Relaxed surfaces of Zr2TbNaMgB5 (R-3m)

Miller indices refer to the conventional cell with roughly a = 3.2 Å, c = 98.9 Å. A slab's termination, or an adsorbate's site, needn't be the most stable one. Unless it was free, the lattice is the bulk crystal's, which may come from another functional.

A (0001) slab (10 B, 2 Mg, 2 Na, 2 Tb and 4 Zr atoms), relaxed in r2SCAN+rVV10:
20
Lattice="3.2002 0 0 -1.6001 2.7714 0 0 0 45.1119" pbc="T T F"
Na 0 0 7.658
Mg 1.6 0.924 10.592
Tb 0 0 13.606
B 1.6 0.924 15.51
B 0 1.848 15.514
Zr 0 0 17.271
B 1.6 0.924 19.033
B 0 1.848 19.033
Zr 0 0 20.798
B 1.6 0.924 22.556
B 0 1.848 22.556
Zr 0 0 24.314
B 1.6 0.924 26.079
B 0 1.848 26.079
Zr 0 0 27.841
B 1.6 0.924 29.598
B 0 1.848 29.601
Tb 0 0 31.506
Mg 0 1.848 34.52
Na 0 0 37.454

A (1 0 -1 19) slab (50 B, 10 Mg, 10 Na, 10 Tb and 20 Zr atoms), relaxed in r2SCAN+rVV10 with the first 40 atoms held:
100
Lattice="3.2002 0 0 -1.6001 37.3275 0 0 0 29.1393" pbc="T T F"
B 1.6 25.164 12.532
Zr 0 27.15 12.52
B 1.6 29.143 12.505
B 1.6 17.211 12.582
Tb 0 15.095 12.663
Na 1.6 8.569 12.999
Mg 1.6 12.018 13.255
B 0 29.577 13.321
Zr 1.6 31.57 13.305
B 0 33.556 13.294
Mg 0 1.852 13.438
B 0 17.642 13.399
Zr 1.6 19.628 13.388
B 0 21.62 13.373
Na 0 5.301 13.694
Tb 0 36.103 14.031
B 1.6 33.986 14.112
B 1.6 22.054 14.189
Zr 0 24.048 14.173
B 1.6 26.034 14.162
B 0 18.515 15.028
B 0 26.467 14.978
Zr 1.6 28.453 14.966
B 0 30.447 14.951
Tb 1.6 16.398 15.109
Na 0 9.873 15.445
Mg 0 13.321 15.701
B 1.6 34.859 15.74
B 1.6 18.945 15.845
Zr 0 20.931 15.834
B 1.6 22.924 15.819
B 1.6 30.88 15.766
Zr 0 32.873 15.751
Mg 1.6 3.155 15.884
Na 1.6 6.604 16.14
Tb 0 0.078 16.477
B 0 23.357 16.634
Zr 1.6 25.351 16.619
B 0 27.337 16.608
B 0 35.289 16.558
Tb 0 13.449 6.628
B 1.6 14.862 7.761
Mg 1.601 10.831 8.184
B 0 15.22 8.465
Zr 1.6 17.202 8.495
B 0 19.023 8.666
B 1.6 19.511 9.299
Zr 0 21.511 9.305
B 1.6 23.35 9.449
Na 0.001 7.63 9.683
Tb 1.6 13.801 10.017
B 0 15.962 10.111
B 0 23.857 10.077
Zr 1.6 25.865 10.073
B 0 27.724 10.192
Na 1.6 3.813 10.778
B 1.6 28.233 10.833
Zr 0 30.238 10.849
Mg 0 10.814 10.858
B 1.6 16.385 10.917
B 1.6 20.364 10.932
Zr 0 18.365 11.006
B 1.6 32.053 10.992
Mg 1.6 0.401 11.12
Tb 1.6 34.609 11.425
B 0 20.794 11.737
B 0 24.74 11.715
B 0 32.568 11.664
Zr 1.6 22.759 11.791
Zr 0 29.742 17.348
B 1.6 27.761 17.425
B 1.6 31.707 17.403
B 1.6 19.931 17.475
Tb -0.001 17.894 17.728
Mg 1.599 14.794 18.004
B 0 20.449 18.148
Zr 1.6 34.136 18.133
B 0 32.137 18.207
B 0 36.118 18.221
Mg 0 4.384 18.296
Na 1.601 11.4 18.332
Zr 1.6 22.263 18.29
B 0 24.267 18.307
B 1.6 24.777 18.948
B 1.6 36.54 19.027
Tb 1.6 1.375 19.122
Zr 0 26.636 19.065
B 1.6 28.644 19.063
Na -0.001 7.539 19.546
B 0 29.151 19.691
Zr 1.6 30.991 19.834
B 0 32.991 19.841
B 1.6 33.479 20.473
Zr 0 35.301 20.643
B 1.6 37.281 20.672
Na -0.001 13.834 20.791
Mg 1.599 4.34 20.993
B 1.6 0.31 21.376
Na 1.597 10.415 21.614
Tb 0 1.707 22.527

A (0 1 -1 20) slab (50 B, 10 Mg, 10 Na, 10 Tb and 20 Zr atoms), relaxed in r2SCAN+rVV10 with the first 40 atoms held:
100
Lattice="3.2002 0 0 0 37.7707 0 0 0 28.6514" pbc="T T F"
B 0 11.199 12.188
Zr 1.6 13.191 12.246
B 0 15.176 12.3
B 0 23.13 12.524
Mg 1.6 28.755 12.502
Tb 1.6 25.24 12.649
B 1.6 6.774 12.884
Zr 0 8.755 12.936
B 1.6 10.747 12.993
Na 0 31.757 13.126
Na 0 35.462 13.086
B 1.6 18.702 13.218
Zr 0 20.693 13.276
B 1.6 22.674 13.328
Tb 1.6 4.208 13.563
Mg 1.6 0.693 13.71
B 0 6.318 13.687
B 0 14.273 13.912
Zr 1.6 16.257 13.966
B 0 18.249 14.024
B 1.6 9.843 14.605
Zr 0 11.835 14.663
B 1.6 13.82 14.717
B 1.6 21.774 14.942
Mg 0 27.4 14.919
Tb 0 23.885 15.066
B 0 5.418 15.301
Zr 1.6 7.399 15.353
B 0 9.391 15.411
Na 1.6 30.401 15.543
Na 1.6 34.106 15.503
B 0 17.346 15.635
Zr 1.6 19.337 15.693
B 0 21.318 15.745
Tb 0 2.852 15.98
B 1.6 4.962 16.104
Mg 0 37.108 16.127
B 1.6 12.917 16.329
Zr 0 14.901 16.383
B 1.6 16.893 16.441
Tb 1.6 27.407 7.1
B 0 25.71 7.831
Zr 0 23.28 8.45
B 1.6 25.276 8.485
B 1.6 21.442 8.559
Zr 1.6 18.917 9.153
B 0 20.926 9.176
B 0 17.067 9.254
Mg 0 29.863 9.695
Zr 0 14.533 9.828
B 1.6 12.669 9.904
B 1.6 16.545 9.87
B 1.6 24.438 10.097
Na 1.6 33.091 10.097
Tb 0 26.602 10.161
Na 1.6 37.05 10.324
Zr 1.6 10.135 10.514
B 0 12.143 10.532
B 0 8.305 10.611
B 0 20.021 10.801
Zr 1.6 22.016 10.92
B 0 23.989 10.888
Tb 0 5.739 11.042
B 1.6 7.777 11.267
Mg 0 2.176 11.362
B 1.6 15.621 11.492
Zr 0 17.602 11.61
B 1.6 19.57 11.597
B 0 8.516 17.034
Zr 1.6 10.485 17.02
B 0 12.469 17.137
Mg 1.6 26.048 17.254
B 0 20.3 17.359
B 1.6 4.093 17.74
Zr 0 6.068 17.712
Tb 1.6 22.338 17.66
B 1.6 8.062 17.831
B 1.6 19.763 18.015
B 1.6 15.944 18.095
Zr 0 17.951 18.122
Tb 1.6 1.478 18.449
Na 0 28.934 18.414
B 0 3.637 18.532
Na 0 32.796 18.471
B 0 15.417 18.723
B 0 11.541 18.762
Zr 1.6 13.553 18.801
Mg 1.6 35.994 18.853
B 1.6 11.019 19.376
B 1.6 7.147 19.458
Zr 0 9.164 19.476
Mg 0 24.824 19.596
B 0 2.776 20.147
B 0 6.627 20.074
Zr 1.6 4.781 20.179
B 1.6 2.323 20.789
Na 1.6 27.431 21.204
Mg 0 34.831 21.313
Na 1.6 31.441 21.399
Tb 0 0.612 21.54

A (1 0 -1 10) slab (40 B, 8 Mg, 8 Na, 8 Tb and 16 Zr atoms), relaxed in r2SCAN+rVV10 with the first 31 atoms held:
80
Lattice="3.2002 0 0 0 34.214 0 0 0 26.8619" pbc="T T F"
Zr 1.6 33.27 11.308
B 0 0.998 11.722
B 1.6 4.64 11.661
B 0 27.927 11.846
Zr 0 6.589 12.073
Na 1.6 16.559 12.156
Na 0 19.9 12.178
Zr 1.6 29.87 12.261
B 1.6 8.532 12.488
B 1.6 1.247 12.612
B 0 31.819 12.674
Zr 0 3.189 13.027
Mg 0 23.214 13.168
Tb 1.6 26.346 13.249
B 1.6 5.139 13.439
B 0 8.777 13.379
B 0 28.431 13.624
B 1.6 32.068 13.564
Tb 1.6 10.861 13.754
Mg 0 13.993 13.835
Zr 0 34.018 13.976
B 0 5.388 14.329
B 1.6 1.746 14.391
B 1.6 28.676 14.515
Zr 1.6 7.338 14.742
Na 0 17.307 14.825
Na 1.6 20.649 14.847
Zr 0 30.618 14.93
B 0 9.28 15.157
B 0 1.995 15.281
B 1.6 32.568 15.342
Tb 1.6 26.006 6.988
Zr 0 1.733 7.792
Mg 0 23.118 7.946
B 1.6 3.5 8.241
B 0 27.108 8.418
Zr 0 32.574 8.734
Na 1.6 19.643 8.785
B 0 3.85 8.956
B 1.6 0.26 9.093
Na 0 15.435 9.137
B 1.6 27.301 9.191
Zr 1.6 5.805 9.404
Zr 0 29.18 9.638
B 0 7.556 9.925
B 0 0.511 9.95
B 1.6 31.118 10.031
Zr 1.6 2.419 10.418
Tb 0 25.589 10.395
Mg 1.6 22.507 10.575
B 1.6 7.923 10.687
B 0 4.384 10.775
Tb 0 9.969 10.883
B 0 31.346 10.896
B 1.6 27.684 10.952
Mg 1.6 13.131 11.236
Zr 1.6 3.993 15.684
Mg 1.6 24.039 15.768
B 0 5.907 16.12
B 1.6 9.516 16.057
Tb 0 27.184 16.076
B 0 32.78 16.239
B 1.6 29.228 16.275
Mg 1.6 14.703 16.425
Zr 1.6 0.51 16.64
Tb 0 11.619 16.6
B 1.6 6.228 16.873
B 0 29.542 17.038
B 0 2.527 17.11
Zr 0 7.977 17.394
B 1.6 2.648 17.614
Zr 1.6 31.249 17.584
B 1.6 9.914 17.819
Na 0 21.753 17.88
B 0 33.248 18.097
Na 1.6 17.57 18.218
B 0 10.114 18.584
B 1.6 33.408 18.58
Mg 0 14.115 19.056
Tb 1.6 11.23 20.006

A (1 0 -1 13) slab (40 B, 8 Mg, 8 Na, 8 Tb and 16 Zr atoms), relaxed in r2SCAN+rVV10 with the first 40 atoms held:
80
Lattice="3.2002 0 0 -1.6001 35.064 0 0 0 27.4767" pbc="T T F"
B 1.6 17.685 11.378
Zr 0 19.653 11.644
B 0 25.255 11.569
Mg 0 2.994 11.818
Zr 1.6 27.223 11.834
B 1.6 32.821 11.76
B 1.6 21.629 11.907
Tb 0 34.929 11.975
B 0 29.199 12.097
Na 1.6 9.707 12.32
Na 0 6.373 12.552
B 0 21.945 12.776
Tb 0 16.215 12.898
Zr 1.6 23.921 13.038
B 1.6 29.515 12.966
Mg 1.6 13.086 13.055
B 1.6 18.322 13.113
Zr 0 31.49 13.229
B 0 25.889 13.304
B 1.6 33.459 13.494
B 0 18.634 13.982
Zr 1.6 20.603 14.248
B 1.6 26.204 14.172
Mg 1.6 3.943 14.422
Zr 0 28.172 14.438
B 0 33.771 14.364
B 0 22.578 14.511
Tb 0 0.814 14.579
B 1.6 30.148 14.701
Na 0 10.656 14.924
Na 1.6 7.322 15.156
B 1.6 22.894 15.379
Tb 1.6 17.164 15.501
Zr 0 24.87 15.642
B 0 30.464 15.569
Mg 0 14.035 15.659
B 0 19.272 15.716
Zr 1.6 32.44 15.832
B 1.6 26.838 15.908
B 0 34.408 16.098
Tb 0 15.41 6.679
Mg 1.6 12.6 7.848
B 1.6 16.624 8.018
B 0 16.88 8.767
Na 0 9.233 8.931
Zr 1.6 18.842 9.044
Zr 0 26.365 9.314
B 0 20.65 9.439
Na 1.6 5.182 9.576
B 1.6 28.164 9.612
Tb 1.6 15.266 10.106
B 1.6 21.027 10.156
B 0 28.57 10.311
Mg 0 12.201 10.522
B 0 17.394 10.495
Zr 0 22.963 10.467
Zr 1.6 30.573 10.636
B 1.6 24.951 10.729
B 0 32.393 11.036
B 1.6 19.69 16.436
Zr 0 21.49 16.84
B 0 27.131 16.785
Mg 0 4.84 16.951
B 1.6 34.706 16.979
B 1.6 23.476 17.135
Zr 1.6 29.151 17.057
B 0 31.109 17.314
Tb 1.6 1.775 17.36
B 0 23.853 17.836
Na 1.6 11.853 17.902
B 1.6 31.486 18.041
Zr 1.6 25.644 18.231
Zr 0 33.274 18.429
Na 0 7.81 18.54
B 0 27.719 18.593
B 0 0.172 18.706
B 1.6 27.881 19.052
B 1.6 0.429 19.455
Mg 1.6 4.445 19.623
Tb 0 1.641 20.794

A (1 0 -1 19) slab (50 B, 10 Mg, 10 Na, 10 Tb and 20 Zr atoms), relaxed in r2SCAN+rVV10 with the first 32 atoms held:
100
Lattice="3.2002 0 0 -1.6001 37.3275 0 0 0 26.8473" pbc="T T F"
Na 1.6 1.391 11.325
B 0 30.077 11.743
Tb 1.6 32.193 11.662
B 0 18.145 11.82
Zr 1.6 20.138 11.804
B 0 22.124 11.793
B 1.6 22.558 12.609
Zr 0 24.544 12.597
B 1.6 26.537 12.582
Tb 0 12.488 12.74
B 1.6 14.605 12.659
Na 1.6 5.963 13.076
Mg 1.6 9.412 13.332
B 0 19.014 13.45
B 0 26.971 13.397
Zr 1.6 28.964 13.382
B 0 30.95 13.371
B 0 15.035 13.476
Zr 1.6 17.021 13.465
Mg 1.6 36.573 13.515
Na 0 2.694 13.771
Tb 0 33.496 14.108
B 1.6 23.427 14.239
B 1.6 31.38 14.189
B 1.6 19.448 14.265
Zr 0 21.441 14.25
Zr 1.6 25.847 15.043
B 0 27.84 15.028
B 0 15.908 15.105
B 0 23.861 15.054
Tb 1.6 13.792 15.186
Na 0 7.266 15.522
Tb 0 10.799 6.713
Na 1.6 2.874 7.541
Zr 0 21.908 7.716
B 1.6 12.211 7.847
B 1.6 20.144 7.861
B 1.6 23.83 7.877
Mg 1.6 8.146 8.243
Na 1.6 37.005 8.387
B 0 24.317 8.487
Zr 1.6 26.322 8.503
B 0 12.572 8.552
Zr 1.6 14.551 8.575
B 0 28.12 8.678
B 0 16.342 8.752
Mg 1.6 33.75 8.764
Tb 0 30.672 9.065
Zr 0 18.866 9.252
B 1.6 28.631 9.34
B 1.6 16.848 9.379
B 1.6 20.865 9.415
Na 0 5.055 9.908
Tb 1.6 11.163 10.109
B 0 25.226 10.141
B 0 13.324 10.196
B 0 21.28 10.194
Zr 1.6 23.246 10.214
B 1.6 25.667 10.94
B 1.6 29.632 10.922
Mg 0 8.188 10.95
B 1.6 13.76 10.997
B 1.6 17.735 10.991
Zr 0 27.638 11.01
Zr 0 15.737 11.091
Mg 0 35.306 11.074
Mg 0 10.679 15.773
Zr 0 18.347 15.837
Zr 0 30.248 15.756
Mg 1.6 0.469 15.897
B 1.6 16.353 15.925
B 1.6 20.318 15.908
B 1.6 28.25 15.857
B 1.6 32.225 15.85
Zr 1.6 22.739 16.633
B 0 20.759 16.707
B 0 24.705 16.653
B 0 32.66 16.651
Tb 1.6 34.822 16.738
Na 1.6 3.602 16.939
B 1.6 25.12 17.433
B 1.6 17.354 17.507
B 1.6 29.137 17.468
Zr 0 27.119 17.595
Tb 0 15.313 17.782
Mg 1.6 12.235 18.083
B 0 29.643 18.096
B 0 17.865 18.169
Zr 1.6 19.663 18.344
Zr 1.6 31.434 18.272
B 0 33.413 18.295
B 0 21.668 18.36
Na 1.6 8.98 18.46
Mg 0 0.511 18.604
B 1.6 22.154 18.971
B 1.6 25.841 18.986
B 1.6 33.774 19.001
Zr 0 24.077 19.131
Na 0 5.783 19.306
Tb 0 35.186 20.134

A (10-17) slab (40 B, 8 Mg, 8 Na, 8 Tb and 16 Zr atoms), relaxed in r2SCAN+rVV10 with the first 36 atoms held:
80
Lattice="3.2002 0 0 -1.6001 33.5719 0 0 0 28.5222" pbc="T T F"
Zr 1.6 3.589 11.883
Tb 1.6 22.656 11.906
B 1.6 31.792 11.995
B 0 24.704 12.445
B 0 5.492 12.45
Zr 1.6 0.123 12.563
B 1.6 28.334 12.674
Na 0 13.52 12.757
Na 1.6 16.849 13.045
B 0 2.035 13.129
Zr 0 30.246 13.24
B 1.6 5.665 13.358
B 1.6 24.877 13.352
B 1.6 32.149 13.808
Tb 0 7.713 13.897
Zr 0 26.78 13.92
B 1.6 2.212 14.036
Mg 1.6 10.829 14.227
Mg 1.6 20.074 14.295
B 1.6 28.691 14.487
Zr 0 4.123 14.602
Tb 0 23.189 14.625
B 0 32.326 14.714
B 1.6 6.026 15.17
B 1.6 25.238 15.164
Zr 0 0.657 15.282
B 0 28.868 15.393
Na 1.6 14.054 15.477
B 1.6 2.568 15.849
Na 0 17.383 15.765
Zr 1.6 30.78 15.959
B 0 6.199 16.077
B 0 25.411 16.072
B 0 32.683 16.527
Tb 1.6 8.247 16.617
Zr 1.6 27.314 16.64
B 0 1.076 8.019
Tb 0 23.214 8.434
B 1.6 1.202 8.511
B 1.6 31.103 8.74
Mg 1.6 20.314 9.149
Zr 0 3.168 9.179
B 0 31.18 9.246
Na 1.6 12.67 9.643
Na 0 16.819 9.674
Zr 1.6 33.165 9.845
B 1.6 4.822 9.862
B 1.6 24.229 9.931
B 1.6 1.534 10.391
B 0 5.079 10.647
Zr 1.6 29.673 10.592
B 0 24.402 10.688
Tb 1.6 7.098 11.013
B 0 31.59 11.099
B 0 1.71 11.287
Zr 1.6 26.262 11.26
Mg 0 10.216 11.559
Mg 0 19.555 11.69
B 0 28.155 11.82
B 0 2.719 16.72
Mg 0 11.346 16.836
Mg 0 20.698 16.965
B 0 29.226 17.224
Zr 1.6 4.63 17.274
B 1.6 32.891 17.396
Tb 1.6 23.825 17.529
B 0 6.498 17.832
Zr 1.6 1.191 17.893
B 0 25.842 17.898
B 1.6 29.412 18.118
B 1.6 6.671 18.589
Zr 0 31.33 18.628
B 1.6 26.111 18.679
Na 0 14.079 18.849
Na 1.6 18.238 18.878
Zr 0 27.806 19.344
Mg 1.6 10.561 19.374
B 1.6 29.796 19.983
Tb 0 7.66 20.1
B 0 29.888 20.479

A (1 0 -1 16) slab (50 B, 10 Mg, 10 Na, 10 Tb and 20 Zr atoms), relaxed in r2SCAN+rVV10 with the first 58 atoms held:
100
Lattice="3.2002 0 0 0 36.1072 0 0 0 30.8106" pbc="T T F"
Zr 0 27.319 11.976
B 1.6 29.301 12.099
B 0 17.765 12.212
Zr 1.6 19.755 12.332
B 0 21.737 12.455
Na 1.6 5.526 12.641
Mg 0 34.902 12.624
Tb 0 12.06 12.747
B 1.6 14.177 12.81
B 0 29.675 12.944
Tb 1.6 31.792 13.006
Na 0 2.218 13.113
Mg 1.6 8.95 13.13
B 1.6 22.115 13.298
Zr 0 24.097 13.422
B 1.6 26.087 13.541
B 0 14.551 13.654
Zr 1.6 16.533 13.778
B 0 18.522 13.898
B 0 26.464 14.384
Zr 1.6 28.453 14.504
B 0 30.436 14.628
B 1.6 18.9 14.741
Zr 0 20.89 14.86
B 1.6 22.872 14.984
Na 0 6.661 15.169
Mg 1.6 36.036 15.152
Tb 1.6 13.194 15.276
B 0 15.311 15.338
B 1.6 30.809 15.472
Tb 0 32.927 15.535
Na 1.6 3.353 15.641
Mg 0 10.084 15.658
B 0 23.249 15.827
Zr 1.6 25.231 15.95
B 0 27.221 16.07
B 1.6 15.685 16.183
Zr 0 17.667 16.306
B 1.6 19.657 16.426
B 1.6 27.599 16.913
Zr 0 29.588 17.033
B 1.6 31.57 17.156
B 0 20.034 17.269
Zr 1.6 22.024 17.389
B 0 24.006 17.512
Mg 0 1.064 17.681
Na 1.6 7.795 17.698
Tb 0 14.329 17.804
B 1.6 16.446 17.867
B 0 31.944 18.001
Tb 1.6 34.061 18.063
Na 0 4.487 18.17
Mg 1.6 11.219 18.187
B 1.6 24.384 18.355
Zr 0 26.366 18.479
B 1.6 28.356 18.598
B 0 16.82 18.712
Zr 1.6 18.802 18.835
Tb 0 10.805 6.614
B 1.6 12.14 7.838
Mg 1.6 8.078 7.985
B 0 12.451 8.564
Zr 1.6 14.424 8.724
B 0 16.227 9.02
Na 0 4.84 9.258
B 1.6 16.672 9.683
Zr 0 18.672 9.809
Tb 1.6 10.933 10.02
B 1.6 20.513 10.059
Na 1.6 0.896 10.239
B 0 13.084 10.257
Mg 0 7.904 10.661
B 0 20.976 10.733
Zr 1.6 22.985 10.892
B 1.6 13.451 11.089
B 0 24.837 11.138
Zr 0 15.418 11.31
B 1.6 17.414 11.366
B 1.6 25.309 11.805
B 0 20.812 19.005
B 0 28.707 19.444
Zr 1.6 30.703 19.501
B 1.6 21.284 19.672
B 0 32.67 19.721
Zr 0 23.136 19.919
B 1.6 25.145 20.077
Mg 1.6 2.109 20.15
Na 0 9.118 20.572
B 1.6 33.037 20.554
B 0 25.608 20.752
Tb 0 35.188 20.791
Zr 1.6 27.449 21.002
B 0 29.448 21.128
Na 1.6 5.174 21.553
B 1.6 29.894 21.791
Zr 0 31.696 22.087
B 1.6 33.67 22.246
Mg 0 1.935 22.825
B 0 33.981 22.972
Tb 1.6 35.316 24.197

A (10-17) slab (40 B, 8 Mg, 8 Na, 8 Tb and 16 Zr atoms), relaxed in r2SCAN+rVV10 with the first 30 atoms held:
80
Lattice="3.2002 0 0 -1.6001 33.5719 0 0 0 26.1899" pbc="T T F"
B 1.6 7.093 11.284
B 1.6 26.305 11.279
Zr 0 1.725 11.397
B 0 29.936 11.507
Na 1.6 15.121 11.591
Na 0 18.451 11.879
B 1.6 3.636 11.963
Zr 1.6 31.847 12.074
B 0 7.267 12.192
B 0 26.479 12.186
B 1.6 0.178 12.642
Tb 1.6 9.315 12.731
Zr 1.6 28.382 12.754
B 0 3.813 12.87
Mg 0 12.431 13.061
Mg 0 21.675 13.129
B 0 30.292 13.32
Zr 1.6 5.724 13.436
B 0 0.355 13.548
Tb 1.6 24.791 13.459
B 0 7.627 14.004
B 0 26.839 13.998
Zr 1.6 2.258 14.116
B 1.6 30.47 14.227
Na 0 15.655 14.311
Na 1.6 18.984 14.599
B 0 4.17 14.682
Zr 0 32.381 14.793
B 1.6 7.8 14.911
B 1.6 27.013 14.906
Tb 1.6 24.882 7.196
Mg 0 21.965 7.934
Zr 1.6 4.657 8.101
B 0 29.307 8.251
B 1.6 33.033 8.302
Na 0 14.236 8.475
Na 1.6 18.381 8.502
Zr 1.6 1.153 8.671
B 0 6.31 8.701
B 0 25.791 8.739
B 1.6 29.439 8.72
B 0 3.094 9.289
Zr 0 31.469 9.28
B 1.6 6.601 9.487
B 1.6 25.954 9.511
Tb 0 8.634 9.811
B 1.6 33.266 10.005
Zr 0 27.817 10.06
B 1.6 3.276 10.151
Mg 1.6 11.777 10.386
Mg 1.6 21.121 10.49
Tb 0 24.188 10.629
B 1.6 29.795 10.582
Zr 0 5.142 10.789
B 0 33.43 10.872
B 0 0.676 15.318
Zr 0 28.964 15.401
B 1.6 4.311 15.607
Tb 0 9.917 15.56
Mg 1.6 12.985 15.7
Mg 1.6 22.329 15.804
B 1.6 30.83 16.039
Zr 0 6.289 16.13
B 1.6 0.84 16.184
Tb 0 25.472 16.379
B 1.6 8.152 16.679
B 1.6 27.505 16.703
Zr 0 2.637 16.91
B 0 31.012 16.9
B 1.6 4.666 17.47
B 0 8.315 17.451
B 0 27.795 17.489
Zr 1.6 32.953 17.519
Na 1.6 15.724 17.687
Na 0 19.87 17.715
B 1.6 1.073 17.888
B 0 4.799 17.938
Zr 1.6 29.449 18.089
Mg 0 12.141 18.256
Tb 1.6 9.224 18.994

A (0 1 -1 11) slab (40 B, 8 Mg, 8 Na, 8 Tb and 16 Zr atoms), relaxed in r2SCAN+rVV10 with the first 34 atoms held:
80
Lattice="3.2002 0 0 1.6001 34.4749 0 0 0 26.7105" pbc="T T F"
B 1.6 30.762 11.221
B 3.2 34.402 11.377
Zr 3.2 28.802 11.583
B 3.2 23.211 11.792
B 1.6 26.851 11.948
Na 3.2 11.284 11.98
Mg 1.6 14.349 11.959
Zr 1.6 21.252 12.154
B 1.6 34.125 12.258
B 3.2 19.304 12.52
Zr 3.2 32.177 12.624
Mg 1.6 4.604 12.82
Na 3.2 7.67 12.799
B 3.2 26.578 12.83
B 1.6 30.218 12.987
Zr 1.6 24.626 13.195
B 1.6 19.027 13.402
B 3.2 22.667 13.558
Tb 1.6 1.199 13.703
Tb 3.2 16.938 13.724
B 3.2 29.945 13.869
B 1.6 33.585 14.025
Zr 1.6 27.985 14.231
B 1.6 22.394 14.44
Na 1.6 10.467 14.628
Mg 3.2 13.532 14.607
B 3.2 26.034 14.596
Zr 3.2 20.435 14.803
B 3.2 33.308 14.906
B 1.6 18.487 15.169
Zr 1.6 31.36 15.272
Na 1.6 6.853 15.447
Mg 3.2 3.787 15.468
B 1.6 25.761 15.479
Tb 1.6 2.336 7.891
Zr 1.6 26.165 8.005
B 1.6 31.654 8.029
B 3.2 24.41 8.408
B 3.2 31.516 8.509
B 3.2 0.798 8.921
Na 1.6 12.152 8.935
Zr 1.6 29.521 8.983
B 1.6 24.046 9.12
B 3.2 27.602 9.345
Mg 3.2 15.132 9.431
Na 1.6 8.325 9.54
Zr 3.2 22.088 9.505
B 1.6 0.499 9.646
Mg 3.2 5.118 9.838
B 1.6 20.342 9.987
Zr 1.6 33.016 9.964
B 1.6 27.343 10.192
B 3.2 31.02 10.337
Zr 3.2 25.442 10.614
B 3.2 19.952 10.74
Tb 1.6 17.897 10.866
B 1.6 23.481 10.92
Tb 3.2 2.084 11.061
B 3.2 29.439 15.637
Zr 3.2 23.764 15.86
B 3.2 18.22 16.053
B 1.6 21.815 16.227
Tb 1.6 16.087 16.424
Tb 3.2 0.241 16.548
B 1.6 29.156 16.476
B 3.2 32.672 16.704
Zr 3.2 27.241 16.836
B 3.2 21.468 16.975
B 1.6 25.249 17.306
Zr 1.6 19.687 17.435
B 1.6 32.289 17.454
Mg 1.6 13.033 17.608
B 3.2 17.718 17.802
B 3.2 25.107 17.79
Zr 3.2 30.573 17.85
Na 3.2 9.82 17.885
Mg 1.6 3.006 18.004
Na 3.2 5.994 18.494
B 1.6 17.43 18.53
Tb 3.2 15.922 19.602

A (0 1 -1 14) slab (40 B, 8 Mg, 8 Na, 8 Tb and 16 Zr atoms), relaxed in r2SCAN+rVV10 with the first 30 atoms held:
80
Lattice="3.2002 0 0 0 35.3911 0 0 0 25.6944" pbc="T T F"
Mg 0 33.004 10.977
Na 1.6 0.672 11.185
B 1.6 16.244 11.344
B 0 23.817 11.34
Zr 0 14.263 11.559
Zr 1.6 21.835 11.554
Tb 0 29.542 11.602
B 1.6 12.293 11.778
B 0 19.862 11.772
B 1.6 27.434 11.768
B 0 11.951 12.636
B 1.6 19.524 12.632
B 0 27.092 12.626
Tb 1.6 9.844 12.801
Zr 0 17.551 12.849
Zr 1.6 25.123 12.845
B 1.6 15.569 13.064
B 0 23.142 13.06
Na 0 3.323 13.219
Mg 1.6 6.382 13.427
Mg 1.6 31.991 13.556
Na 0 35.05 13.765
B 0 15.231 13.924
B 1.6 22.804 13.919
Zr 1.6 13.25 14.139
Zr 0 20.822 14.134
Tb 1.6 28.529 14.182
B 0 26.422 14.347
B 0 11.281 14.358
B 1.6 18.849 14.352
Na 0 5.474 7.295
Zr 0 19.469 7.789
Na 0 1.511 7.969
B 1.6 17.69 8.06
B 0 24.936 8.218
Mg 1.6 8.282 8.428
Tb 1.6 30.1 8.432
Mg 1.6 33.659 8.37
B 0 17.275 8.743
B 1.6 24.767 8.688
Zr 1.6 15.293 8.98
Zr 0 22.747 9.018
B 1.6 20.804 9.232
B 0 13.515 9.329
B 0 28.498 9.362
Tb 0 11.007 10.024
B 1.6 13.07 10.051
B 0 20.483 10.058
B 1.6 28.131 10.067
Zr 0 26.156 10.244
Na 1.6 4.444 10.253
Zr 1.6 18.555 10.336
B 0 16.578 10.495
B 1.6 24.139 10.476
Mg 0 7.436 10.927
B 1.6 10.947 15.219
B 0 18.512 15.208
B 1.6 26.081 15.201
Zr 0 24.091 15.348
Tb 0 8.788 15.425
Zr 1.6 16.492 15.443
B 1.6 22.162 15.632
B 0 14.519 15.663
Mg 0 30.825 16.079
Mg 0 5.629 16.343
Na 1.6 2.36 16.399
B 1.6 14.116 16.383
B 0 21.828 16.447
Zr 0 12.305 16.707
Zr 1.6 19.888 16.673
Na 1.6 33.84 16.688
B 1.6 10.311 16.924
B 1.6 25.306 16.902
Tb 0 27.35 16.88
B 0 17.867 16.994
B 1.6 17.689 17.467
B 0 9.967 17.626
B 0 24.879 17.613
Zr 1.6 23.142 17.903
Tb 1.6 8.375 18.572
